Relaxed surfaces of Li2SnBeTe4 (I-4)

Miller indices refer to the conventional cell with roughly a = 6.2 Å, c = 12.3 Å. A slab's termination, or an adsorbate's site, needn't be the most stable one. Unless it was free, the lattice is the bulk crystal's, which may come from another functional.

A (114) slab (5 Be, 10 Li, 5 Sn and 20 Te atoms), relaxed in r2SCAN+rVV10 with the first 16 atoms held:
40
Lattice="8.9442 0 0 4.4721 10.6817 0 0 0 26.5211" pbc="T T F"
Sn 4.472 6.937 11.918
Li 8.944 6.937 11.918
Te 4.298 9.699 12.03
Te 9.119 9.673 12.047
Te 2.252 2.462 12.925
Te 6.693 2.17 13.116
Li 6.708 10.405 13.14
Be 11.18 10.405 13.14
Li 4.472 3.192 14.363
Sn 8.944 3.192 14.363
Te 4.647 5.928 14.492
Te 8.77 5.954 14.474
Te 11.196 9.399 15.37
Be 6.708 6.661 15.585
Li 11.18 6.661 15.585
Te 6.693 9.107 15.561
Te 8.773 5.413 7.638
Te 11.111 9.882 7.846
Te 6.82 9.112 8.207
Li 10.821 7.215 8.284
Be 7.373 6.895 8.849
Te 9.041 3.17 9.32
Li 4.448 10.234 9.264
Te 4.112 2.567 9.395
Sn 8.957 10.499 9.372
Li 6.558 3.097 10.496
Be 2.17 3.453 10.619
Te 11.218 5.902 10.665
Te 6.711 5.817 10.82
Li 4.468 10.169 16.752
Te 4.37 2.203 16.916
Sn 8.962 10.066 16.897
Te 9.152 2.192 17.007
Be 2.326 3.201 17.425
Li 6.703 3.074 17.934
Te 6.617 5.743 17.881
Sn 4.283 7.304 17.96
Te 11.142 5.415 18.21
Li 8.908 6.925 18.749
Te 9.597 9.4 19.404
